Relaxed surfaces of Ba2TaTi3As4O2 (Pmma)

Miller indices refer to the conventional cell with roughly a = 5.8 Å, b = 7.4 Å, c = 11.5 Å. A slab's termination, or an adsorbate's site, needn't be the most stable one. Unless it was free, the lattice is the bulk crystal's, which may come from another functional.

A (010) slab with As2 beyond the crystal's formula (34 As, 16 Ba, 16 O, 8 Ta and 24 Ti atoms), relaxed in r2SCAN:
98
Lattice="11.524 0 0 0 11.4982 0 0 0 34.485" pbc="T T F"
As 7.202 4.308 9.237
Ba 7.202 1.251 10.203
Ba 4.136 4.329 10.319
Ba 10.268 4.329 10.319
Ba 7.202 7.348 10.341
As 1.44 10.112 11.742
As 4.333 1.397 11.751
As 10.071 1.397 11.752
As 7.202 4.282 11.793
As 4.306 7.205 11.772
As 10.098 7.205 11.772
As 7.202 10.092 11.826
As 1.44 4.29 11.861
O 7.202 7.178 13.53
Ti 0.003 8.596 13.515
Ti 2.877 8.596 13.515
Ta 0.02 11.485 13.503
Ta 2.86 11.485 13.503
Ti 2.894 2.885 13.596
Ti 5.708 2.86 13.584
Ti 8.695 2.86 13.584
Ti 11.51 2.885 13.596
O 4.316 4.317 13.551
O 10.088 4.317 13.551
Ti 2.884 5.773 13.592
Ti 5.728 5.768 13.581
Ti 8.676 5.768 13.581
Ti 11.52 5.773 13.591
O 1.44 7.193 13.631
Ti 5.743 8.59 13.586
Ti 8.661 8.59 13.586
Ta 5.755 11.496 13.582
Ta 8.649 11.496 13.582
O 1.44 1.467 13.737
O 7.202 1.476 13.683
O 4.312 10.026 13.715
O 10.093 10.026 13.715
As 7.202 4.321 15.304
As 1.44 10.081 15.338
As 4.325 1.437 15.371
As 10.079 1.437 15.371
As 1.44 4.322 15.357
As 4.324 7.18 15.353
As 10.08 7.18 15.353
As 7.202 10.065 15.374
Ba 1.44 1.46 17.228
Ba 4.321 4.329 17.243
Ba 10.083 4.329 17.242
Ba 1.44 7.172 17.214
Ba 4.321 10.05 17.243
Ba 10.083 10.05 17.242
Ba 7.202 1.46 17.257
Ba 7.202 7.172 17.271
As 4.317 1.437 19.114
As 10.087 1.437 19.114
As 7.202 4.322 19.128
As 4.318 7.18 19.132
As 10.086 7.18 19.132
As 1.44 10.065 19.111
As 7.202 10.081 19.147
As 1.44 4.321 19.181
O 7.202 1.467 20.748
O 1.44 1.476 20.802
O 4.331 10.026 20.77
O 10.074 10.026 20.77
Ti 2.933 2.86 20.901
Ti 5.748 2.885 20.889
Ti 8.656 2.885 20.889
Ti 11.47 2.86 20.901
O 4.326 4.317 20.934
O 10.078 4.317 20.934
Ti 2.914 5.768 20.904
Ti 5.758 5.773 20.894
Ti 8.646 5.773 20.894
Ti 11.49 5.768 20.904
O 7.202 7.193 20.854
Ti 2.899 8.59 20.899
Ti 11.505 8.59 20.899
Ta 2.887 11.496 20.903
Ta 11.517 11.496 20.903
O 1.44 7.178 20.955
Ti 5.765 8.596 20.97
Ti 8.639 8.596 20.97
Ta 5.782 11.485 20.982
Ta 8.622 11.485 20.982
As 7.202 4.29 22.624
As 4.309 1.397 22.733
As 10.095 1.397 22.734
As 1.44 4.282 22.692
As 4.336 7.205 22.713
As 10.068 7.205 22.713
As 1.44 10.092 22.659
As 7.202 10.112 22.743
Ba 1.44 7.348 24.144
Ba 4.506 4.329 24.166
Ba 9.898 4.329 24.166
Ba 1.44 1.251 24.282
As 1.44 4.308 25.248

A (010) slab with As8Ta2Ti6O4 beyond the crystal's formula (32 As, 12 Ba, 16 O, 8 Ta and 24 Ti atoms, net moment 0.5 μB), relaxed in r2SCAN:
92
Lattice="11.524 0 0 0 11.4982 0 0 0 30.6298" pbc="T T F"
Ba 10.225 10.177 8.349
Ba 7.053 7.042 8.456
As 4.32 1.41 9.852
As 10.111 1.39 9.886
As 1.442 4.278 9.924
As 7.2 4.315 9.916
As 4.317 7.191 9.917
As 10.003 7.294 9.88
As 7.289 10.046 9.864
As 1.406 10.124 9.886
Ta 5.775 0.019 11.549
Ti 11.494 5.764 11.54
Ta 2.899 0.004 11.593
Ti 0.028 2.929 11.599
Ti 2.931 2.871 11.602
Ti 5.774 2.903 11.578
Ti 8.696 2.885 11.597
Ti 2.825 5.722 11.553
Ti 2.866 8.589 11.601
Ta 0.006 0.027 11.72
Ta 8.665 0.008 11.673
O 10.086 4.326 11.681
Ti 5.706 5.74 11.729
Ti 8.623 5.735 11.701
O 1.417 7.182 11.673
Ti 0.001 8.615 11.684
Ti 5.718 8.565 11.703
O 7.218 1.476 11.771
O 4.313 4.307 11.756
O 7.181 7.173 11.783
Ti 8.638 8.597 11.766
O 4.331 10.031 11.775
O 1.461 1.478 11.901
O 10.09 10.038 12.02
As 4.36 1.405 13.416
As 1.427 4.345 13.41
As 7.213 4.288 13.428
As 10.096 7.136 13.442
As 4.266 7.188 13.443
As 1.483 10.052 13.446
As 10.071 1.478 13.462
As 7.164 10.093 13.454
Ba 1.45 1.455 15.28
Ba 7.212 1.455 15.35
Ba 4.318 4.318 15.279
Ba 1.428 7.167 15.287
Ba 7.19 7.167 15.343
Ba 4.323 10.052 15.336
Ba 10.085 10.052 15.294
Ba 10.08 4.318 15.35
As 10.122 1.405 17.214
As 4.309 1.478 17.168
As 1.451 4.288 17.202
As 7.189 4.345 17.22
As 4.334 7.136 17.188
As 10.028 7.188 17.187
As 1.402 10.093 17.176
As 7.245 10.052 17.184
O 4.328 10.038 18.61
O 7.223 1.478 18.729
O 1.419 7.173 18.847
Ta 5.768 0.027 18.91
O 1.456 1.476 18.859
O 4.324 4.326 18.949
O 10.075 4.307 18.874
Ti 2.861 5.735 18.929
Ti 11.468 5.74 18.901
Ti 2.876 8.597 18.864
Ti 5.763 8.615 18.946
Ti 11.48 8.565 18.927
O 10.093 10.031 18.855
Ta 2.903 0.008 18.957
Ta 8.661 0.004 19.036
Ti 2.934 2.885 19.032
Ti 5.79 2.929 19.031
Ti 8.693 2.871 19.027
O 7.179 7.182 18.957
Ti 8.628 8.589 19.029
Ta 0.013 0.019 19.081
Ti 0.012 2.903 19.052
Ti 8.587 5.722 19.077
Ti 5.732 5.764 19.09
As 4.349 1.39 20.744
As 1.438 4.315 20.714
As 7.204 4.278 20.705
As 10.079 7.191 20.713
As 4.241 7.294 20.749
As 7.168 10.124 20.744
As 10.082 1.41 20.778
As 1.527 10.046 20.766
Ba 1.291 7.042 22.174
Ba 4.463 10.177 22.281

A (010) slab with As4TaTi3O2 beyond the crystal's formula (32 As, 14 Ba, 16 O, 8 Ta and 24 Ti atoms, net moment 2 μB), relaxed in r2SCAN:
94
Lattice="11.524 0 0 0 11.4982 0 0 0 30.6298" pbc="T T F"
Ba 1.518 1.622 8.434
Ba 7.125 1.622 8.434
Ba 10.083 9.778 8.44
As 4.321 1.413 9.836
As 10.083 1.392 9.79
As 1.444 10.125 9.792
As 7.199 10.125 9.792
As 1.428 4.343 9.881
As 7.215 4.343 9.881
As 10.083 7.118 9.882
As 4.321 7.171 9.871
Ti 2.888 5.755 11.517
Ti 5.755 5.755 11.517
O 1.44 1.488 11.606
O 7.203 1.488 11.606
Ti 8.648 5.755 11.609
Ti 11.519 5.755 11.609
Ti 2.906 8.56 11.571
Ti 5.737 8.56 11.571
Ti 8.646 8.561 11.636
Ti 11.521 8.561 11.636
O 10.083 10.013 11.573
Ta 2.875 11.478 11.623
Ta 5.768 11.478 11.623
Ti 2.917 2.912 11.658
Ti 5.726 2.912 11.658
Ti 8.665 2.921 11.655
Ti 11.502 2.921 11.655
O 4.321 4.326 11.692
O 10.083 4.322 11.709
O 1.445 7.18 11.681
O 7.198 7.18 11.681
O 4.321 10.012 11.721
Ta 0.005 11.496 11.652
Ta 8.638 11.496 11.652
As 4.321 1.417 13.421
As 10.083 1.426 13.436
As 1.443 4.316 13.411
As 7.2 4.316 13.411
As 4.321 7.177 13.385
As 10.083 7.201 13.423
As 1.428 10.082 13.418
As 7.215 10.082 13.418
Ba 1.44 1.468 15.315
Ba 7.202 1.468 15.315
Ba 4.321 4.345 15.302
Ba 10.083 4.345 15.328
Ba 1.44 7.166 15.315
Ba 7.202 7.166 15.315
Ba 4.321 10.035 15.261
Ba 10.083 10.035 15.369
As 4.321 1.426 17.194
As 10.083 1.417 17.209
As 1.438 4.316 17.219
As 7.205 4.316 17.219
As 4.321 7.201 17.207
As 10.083 7.177 17.245
As 1.453 10.082 17.212
As 7.19 10.082 17.212
O 4.321 4.322 18.92
O 10.083 4.326 18.938
O 1.436 7.18 18.949
O 7.207 7.18 18.949
O 10.083 10.012 18.909
O 1.441 1.488 19.024
O 7.202 1.488 19.024
Ti 2.903 2.921 18.975
Ti 5.74 2.921 18.975
Ti 8.679 2.912 18.972
Ti 11.488 2.912 18.972
Ti 2.886 5.755 19.02
Ti 5.757 5.755 19.02
Ti 2.884 8.561 18.993
Ti 5.759 8.561 18.993
Ta 0.006 11.478 19.007
Ta 2.876 11.496 18.978
Ta 5.767 11.496 18.978
Ta 8.637 11.478 19.007
Ti 8.65 5.755 19.113
Ti 11.517 5.755 19.113
Ti 8.668 8.56 19.059
Ti 11.499 8.56 19.059
O 4.321 10.013 19.057
As 1.453 4.343 20.748
As 7.19 4.343 20.748
As 4.321 7.118 20.748
As 4.321 1.392 20.84
As 10.083 1.413 20.794
As 10.083 7.171 20.759
As 1.437 10.125 20.837
As 7.206 10.125 20.837
Ba 1.363 1.622 22.196
Ba 7.28 1.622 22.196
Ba 4.321 9.778 22.19

A (010) slab (32 As, 16 Ba, 16 O, 8 Ta and 24 Ti atoms), relaxed in r2SCAN:
96
Lattice="11.524 0 0 0 11.4982 0 0 0 30.6298" pbc="T T F"
Ba 1.44 1.725 8.427
Ba 7.202 1.725 8.427
Ba 4.321 9.795 8.429
Ba 10.083 9.795 8.429
As 4.321 1.425 9.759
As 10.083 1.425 9.759
As 1.44 10.087 9.761
As 7.202 10.087 9.761
As 1.44 4.401 9.879
As 7.202 4.401 9.879
As 4.321 7.1 9.858
As 10.083 7.1 9.858
O 1.44 1.485 11.38
O 7.202 1.485 11.38
O 4.321 10.024 11.383
O 10.083 10.024 11.383
Ta 0.004 0.005 11.606
Ta 2.877 0.005 11.606
Ta 5.766 0.005 11.606
Ta 8.639 0.005 11.606
Ti 2.904 2.915 11.616
Ti 5.739 2.915 11.616
Ti 8.666 2.915 11.616
Ti 11.501 2.915 11.616
Ti 2.89 5.753 11.592
Ti 5.753 5.753 11.592
Ti 8.652 5.753 11.592
Ti 11.515 5.753 11.592
Ti 2.891 8.564 11.611
Ti 5.752 8.564 11.611
Ti 8.653 8.564 11.611
Ti 11.514 8.564 11.611
O 4.321 4.319 11.694
O 10.083 4.319 11.694
O 1.44 7.182 11.692
O 7.202 7.182 11.692
As 4.321 1.395 13.39
As 10.083 1.395 13.39
As 1.44 4.269 13.401
As 7.202 4.269 13.401
As 4.321 7.224 13.411
As 10.083 7.224 13.411
As 1.44 10.106 13.384
As 7.202 10.106 13.384
Ba 1.44 1.463 15.315
Ba 7.202 1.463 15.315
Ba 4.321 4.337 15.315
Ba 10.083 4.337 15.315
Ba 1.44 7.156 15.315
Ba 7.202 7.156 15.315
Ba 4.321 10.04 15.315
Ba 10.083 10.04 15.315
As 4.321 1.395 17.24
As 10.083 1.395 17.24
As 1.44 4.269 17.229
As 7.202 4.269 17.229
As 4.321 7.224 17.219
As 10.083 7.224 17.219
As 1.44 10.106 17.246
As 7.202 10.106 17.246
O 4.321 4.319 18.936
O 10.083 4.319 18.936
O 1.44 7.182 18.938
O 7.202 7.182 18.938
Ta 0.004 0.005 19.024
Ta 2.877 0.005 19.024
Ta 5.766 0.005 19.024
Ta 8.639 0.005 19.024
Ti 2.904 2.915 19.013
Ti 5.739 2.915 19.013
Ti 8.666 2.915 19.013
Ti 11.501 2.915 19.013
Ti 2.89 5.753 19.038
Ti 5.753 5.753 19.038
Ti 8.652 5.753 19.038
Ti 11.515 5.753 19.038
Ti 2.891 8.564 19.019
Ti 5.752 8.564 19.019
Ti 8.653 8.564 19.019
Ti 11.514 8.564 19.019
O 4.321 10.024 19.247
O 10.083 10.024 19.247
O 1.44 1.485 19.25
O 7.202 1.485 19.25
As 1.44 4.401 20.751
As 7.202 4.401 20.751
As 4.321 7.1 20.772
As 10.083 7.1 20.772
As 4.321 1.425 20.871
As 10.083 1.425 20.871
As 1.44 10.087 20.869
As 7.202 10.087 20.869
Ba 1.44 1.725 22.203
Ba 7.202 1.725 22.203
Ba 4.321 9.795 22.201
Ba 10.083 9.795 22.201

A (010) slab with As2Ba2 beyond the crystal's formula (34 As, 18 Ba, 16 O, 8 Ta and 24 Ti atoms), relaxed in r2SCAN:
100
Lattice="11.524 0 0 0 11.4982 0 0 0 34.485" pbc="T T F"
As 1.44 4.297 9.166
Ba 1.44 1.231 10.215
Ba 1.44 7.32 10.34
Ba 4.426 4.197 10.361
Ba 9.979 4.197 10.361
Ba 7.202 7.442 10.456
As 4.315 1.339 11.743
As 10.089 1.339 11.743
As 4.326 7.221 11.743
As 10.079 7.22 11.743
As 1.44 4.262 11.768
As 7.202 4.331 11.788
As 1.44 10.081 11.821
As 7.202 10.188 11.762
O 4.326 4.316 13.447
O 10.078 4.316 13.447
Ta 5.768 0.006 13.544
Ta 8.637 0.006 13.544
Ti 2.903 5.756 13.543
Ti 11.501 5.756 13.543
O 1.44 7.174 13.453
O 7.202 7.197 13.459
O 1.44 1.473 13.647
Ti 2.924 2.864 13.553
Ti 5.748 2.886 13.558
Ti 8.657 2.886 13.558
Ti 11.48 2.864 13.553
Ti 5.754 5.764 13.577
Ti 8.65 5.764 13.577
Ti 2.889 8.596 13.574
Ti 5.755 8.616 13.577
Ti 8.649 8.616 13.577
Ti 11.515 8.596 13.574
Ta 2.887 11.491 13.58
Ta 11.518 11.491 13.58
O 7.202 1.479 13.709
O 4.324 10.027 13.723
O 10.08 10.027 13.723
As 1.44 4.324 15.285
As 7.202 4.338 15.322
As 4.315 7.157 15.332
As 10.089 7.157 15.332
As 4.317 1.455 15.366
As 10.088 1.455 15.366
As 1.44 10.047 15.37
As 7.202 10.066 15.359
Ba 7.202 1.469 17.232
Ba 4.321 4.325 17.243
Ba 10.083 4.325 17.242
Ba 1.44 7.155 17.227
Ba 4.321 10.049 17.243
Ba 10.083 10.049 17.243
Ba 1.44 1.469 17.253
Ba 7.202 7.155 17.258
As 4.326 1.455 19.119
As 10.079 1.455 19.119
As 7.202 10.047 19.115
As 1.44 10.066 19.126
As 1.44 4.338 19.163
As 7.202 4.324 19.2
As 4.327 7.157 19.153
As 10.077 7.157 19.153
O 1.44 1.479 20.776
O 7.202 1.473 20.838
O 4.318 10.027 20.762
O 10.086 10.027 20.762
Ta 0.006 0.006 20.941
Ta 2.875 0.006 20.941
Ti 2.895 2.886 20.927
Ti 5.718 2.864 20.932
Ti 8.686 2.864 20.932
Ti 11.51 2.886 20.927
Ti 2.888 5.764 20.908
Ti 5.739 5.756 20.942
Ti 8.665 5.756 20.942
Ti 11.516 5.764 20.908
Ti 2.887 8.616 20.908
Ti 5.753 8.596 20.911
Ti 8.651 8.596 20.911
Ti 11.517 8.616 20.908
Ta 5.756 11.491 20.905
Ta 8.649 11.491 20.905
O 4.316 4.316 21.038
O 10.088 4.316 21.038
O 1.44 7.197 21.026
O 7.202 7.174 21.032
As 4.327 1.339 22.742
As 10.077 1.339 22.742
As 1.44 4.331 22.697
As 7.202 4.262 22.717
As 4.317 7.22 22.742
As 10.088 7.221 22.742
As 7.202 10.081 22.664
As 1.44 10.188 22.723
Ba 1.44 7.442 24.029
Ba 4.217 4.197 24.124
Ba 10.188 4.197 24.124
Ba 7.202 7.32 24.145
Ba 7.202 1.231 24.27
As 7.202 4.297 25.319

A (010) slab with Ba2 beyond the crystal's formula (32 As, 18 Ba, 16 O, 8 Ta and 24 Ti atoms, net moment 1.8 μB), relaxed in r2SCAN:
98
Lattice="11.524 0 0 0 11.4982 0 0 0 30.6298" pbc="T T F"
Ba 1.441 1.266 8.342
Ba 4.381 4.214 8.471
Ba 10.023 4.216 8.467
Ba 1.437 7.297 8.467
Ba 7.203 7.442 8.478
As 4.3 1.352 9.805
As 10.106 1.352 9.805
As 1.439 4.243 9.812
As 7.202 4.328 9.813
As 4.326 7.212 9.8
As 10.077 7.214 9.805
As 7.204 10.181 9.811
As 1.438 10.09 9.871
O 4.323 4.317 11.499
O 10.082 4.317 11.499
O 1.44 7.167 11.484
O 7.203 7.196 11.521
Ta 5.766 0.007 11.589
Ta 8.637 0.004 11.588
Ta 11.514 0 11.648
Ti 5.744 2.884 11.609
Ti 8.661 2.885 11.608
Ti 2.896 5.747 11.642
Ti 11.511 5.744 11.638
Ti 5.754 5.764 11.631
Ti 8.65 5.765 11.634
Ti 2.89 8.592 11.635
Ti 5.759 8.617 11.628
Ti 8.65 8.615 11.629
Ti 11.514 8.595 11.637
Ta 2.889 11.496 11.646
O 1.441 1.474 11.735
O 7.203 1.48 11.736
Ti 2.911 2.878 11.66
Ti 11.491 2.875 11.66
O 4.324 10.026 11.761
O 10.08 10.027 11.772
As 4.33 1.449 13.43
As 10.075 1.452 13.431
As 1.441 4.333 13.395
As 7.202 4.331 13.371
As 4.318 7.162 13.394
As 10.087 7.161 13.397
As 1.442 10.039 13.431
As 7.202 10.072 13.412
Ba 1.44 1.463 15.338
Ba 7.202 1.463 15.291
Ba 4.321 4.326 15.315
Ba 10.083 4.326 15.314
Ba 1.441 7.162 15.329
Ba 7.203 7.162 15.301
Ba 4.322 10.05 15.317
Ba 10.084 10.05 15.313
As 10.092 1.449 17.199
As 4.313 1.452 17.199
As 7.203 4.333 17.235
As 4.325 7.161 17.233
As 10.08 7.162 17.235
As 7.204 10.039 17.199
As 1.44 10.072 17.218
As 1.44 4.331 17.259
O 1.441 1.48 18.894
O 7.203 1.474 18.895
O 4.319 10.027 18.858
O 10.086 10.026 18.868
Ta 0.004 0.007 19.041
Ta 2.875 0.004 19.041
Ta 5.752 0 18.982
Ti 2.899 2.885 19.022
Ti 5.729 2.875 18.97
Ti 8.673 2.878 18.97
Ti 11.506 2.884 19.021
Ti 5.749 5.744 18.992
Ti 8.658 5.747 18.987
Ti 2.888 5.765 18.996
Ti 11.516 5.764 18.998
Ti 2.888 8.615 19.001
Ti 5.752 8.595 18.993
Ti 8.652 8.592 18.995
Ti 11.521 8.617 19.002
Ta 8.651 11.496 18.984
O 4.32 4.317 19.131
O 10.085 4.317 19.131
O 1.441 7.196 19.109
O 7.202 7.167 19.146
As 4.344 1.352 20.825
As 10.062 1.352 20.825
As 7.201 4.243 20.818
As 1.44 4.328 20.816
As 4.315 7.214 20.825
As 10.088 7.212 20.829
As 7.2 10.09 20.758
As 1.442 10.181 20.819
Ba 4.261 4.216 22.163
Ba 10.143 4.214 22.159
Ba 7.199 7.297 22.163
Ba 1.441 7.442 22.152
Ba 7.203 1.266 22.288

A (010) slab with Ba4 beyond the crystal's formula (32 As, 20 Ba, 16 O, 8 Ta and 24 Ti atoms, net moment 0.4 μB), relaxed in r2SCAN:
100
Lattice="11.524 0 0 0 11.4982 0 0 0 30.6298" pbc="T T F"
Ba 1.323 1.364 8.418
Ba 4.39 4.26 8.378
Ba 1.377 7.24 8.382
Ba 4.445 10.133 8.412
Ba 9.989 4.186 8.46
Ba 7.286 7.306 8.463
As 4.343 1.439 9.776
As 10.024 1.353 9.786
As 1.439 4.314 9.77
As 7.189 4.315 9.817
As 4.32 7.185 9.77
As 10.094 7.183 9.802
As 1.425 10.057 9.786
As 7.261 10.139 9.798
O 1.444 1.471 11.307
O 4.321 10.032 11.304
O 4.317 4.327 11.455
O 10.084 4.311 11.471
O 1.446 7.172 11.462
O 7.199 7.188 11.476
Ta 2.883 0.003 11.611
Ta 5.767 0.012 11.606
Ta 8.643 0.003 11.605
Ta 11.517 0.002 11.605
O 7.202 1.486 11.618
Ti 2.895 2.888 11.602
Ti 5.732 2.893 11.61
Ti 8.662 2.882 11.607
Ti 11.502 2.867 11.605
Ti 11.513 5.741 11.609
Ti 2.895 5.76 11.615
Ti 5.751 5.761 11.615
Ti 8.652 5.757 11.62
Ti 0.007 8.588 11.607
Ti 2.893 8.602 11.604
Ti 5.762 8.618 11.612
Ti 8.648 8.598 11.61
O 10.086 10.015 11.618
As 4.287 1.425 13.388
As 10.119 1.432 13.4
As 1.449 4.281 13.359
As 7.193 4.326 13.375
As 4.311 7.212 13.377
As 10.096 7.172 13.381
As 1.479 10.072 13.381
As 7.164 10.065 13.396
Ba 1.44 1.466 15.345
Ba 7.202 1.466 15.285
Ba 4.322 4.338 15.313
Ba 10.083 4.338 15.317
Ba 1.44 7.149 15.311
Ba 7.202 7.149 15.319
Ba 4.322 10.043 15.345
Ba 10.084 10.043 15.285
As 4.357 1.432 17.23
As 10.049 1.425 17.241
As 4.334 7.172 17.249
As 1.402 10.065 17.234
As 7.241 10.072 17.249
As 1.431 4.326 17.255
As 7.211 4.281 17.271
As 10.073 7.212 17.253
Ta 0.005 0.012 19.024
Ta 2.881 0.003 19.025
Ta 5.755 0.002 19.024
Ta 8.645 0.003 19.019
O 1.44 1.486 19.011
Ti 2.9 2.882 19.023
Ti 5.74 2.867 19.025
Ti 8.657 2.888 19.028
Ti 11.494 2.893 19.019
Ti 5.751 5.741 19.021
Ti 2.89 5.757 19.01
Ti 8.657 5.76 19.015
Ti 11.513 5.761 19.015
Ti 0 8.618 19.018
Ti 2.886 8.598 19.02
Ti 5.769 8.588 19.023
Ti 8.655 8.602 19.026
O 4.324 10.015 19.011
O 4.322 4.311 19.159
O 10.079 4.327 19.175
O 1.437 7.188 19.154
O 7.208 7.172 19.167
O 7.206 1.471 19.323
O 10.083 10.032 19.326
As 4.262 1.353 20.844
As 1.427 4.315 20.813
As 4.332 7.183 20.828
As 1.499 10.139 20.832
As 7.187 10.057 20.844
As 10.105 1.439 20.854
As 7.201 4.314 20.86
As 10.082 7.185 20.859
Ba 7.085 1.364 22.212
Ba 4.227 4.186 22.169
Ba 7.139 7.24 22.248
Ba 1.524 7.306 22.167
Ba 10.207 10.133 22.218
Ba 10.152 4.26 22.252
